Relaxed surfaces of La2O2Te (I4/mmm)

Miller indices refer to the conventional cell with roughly a = 4.1 Å, c = 13.1 Å. A slab's termination, or an adsorbate's site, needn't be the most stable one. Unless it was free, the lattice is the bulk crystal's, which may come from another functional.

A (001) slab (4 La, 4 O and 2 Te atoms), relaxed in r2SCAN+rVV10 with the first 4 atoms held:
10
Lattice="4.1155 0 0 0 4.1155 0 0 0 26.6302" pbc="T T F"
Te 0 0 12.281
La 2.058 2.058 14.35
O 2.058 0 15.545
O 0 2.058 15.545
La 0 0 7.947
O 2.058 0 9.039
O 0 2.058 9.039
La 2.058 2.058 10.338
La 0 0 16.831
Te 2.058 2.058 18.797

A (105) slab (24 La, 24 O and 12 Te atoms), relaxed in r2SCAN+rVV10:
60
Lattice="8.231 0 0 -2.0577 12.1858 0 0 0 28.8714" pbc="T T F"
Te 0.002 0.42 7.859
O 2.041 5.293 8.494
O 6.194 5.292 8.498
La 1.962 2.983 8.617
La 6.271 2.982 8.618
O 4.117 3.464 9.4
La 4.117 5.914 9.388
La 0.003 6.017 9.428
O 0.001 3.649 9.62
Te 2.065 8.768 10.048
Te 6.161 8.673 10.137
O 2.07 1.761 10.592
O 6.162 1.759 10.592
La -0.067 11.473 10.625
La 4.182 11.471 10.628
O 2.057 12.166 11.546
La 4.116 2.352 11.612
La 0 2.351 11.656
O -2.057 12.183 11.697
Te 2.076 5.241 12.198
Te 6.153 5.195 12.227
O -0.012 10.483 12.769
O 4.127 10.48 12.772
La -0.002 8.092 12.862
La 4.117 8.079 12.865
La 2.058 11.089 13.728
La 6.172 11.078 13.81
O 2.058 8.745 13.887
O 6.172 8.737 13.91
Te 6.161 1.746 14.444
Te 2.07 1.776 14.428
O 0.001 6.972 14.961
O 4.115 6.963 14.984
La 0.002 4.63 15.062
La 4.115 4.62 15.143
La 2.056 7.63 16.006
La 6.176 7.616 16.009
O 2.047 5.228 16.1
O 6.185 5.226 16.102
Te 0.02 10.514 16.644
Te 4.097 10.468 16.673
La 0 1.172 17.215
O 0 3.526 17.174
La 4.115 1.171 17.259
O 4.116 3.543 17.326
La 1.992 4.237 18.243
La 6.24 4.236 18.246
O 2.069 1.764 18.28
O 6.161 1.761 18.279
Te 0.013 7.036 18.735
Te 4.108 6.94 18.824
O 6.172 12.06 19.251
La 6.17 9.691 19.443
O 4.114 0.059 19.471
La 2.056 9.795 19.483
La 1.96 0.541 20.253
La 6.269 0.54 20.255
O -0.02 10.417 20.373
O 4.132 10.416 20.377
Te -0.002 3.103 21.013
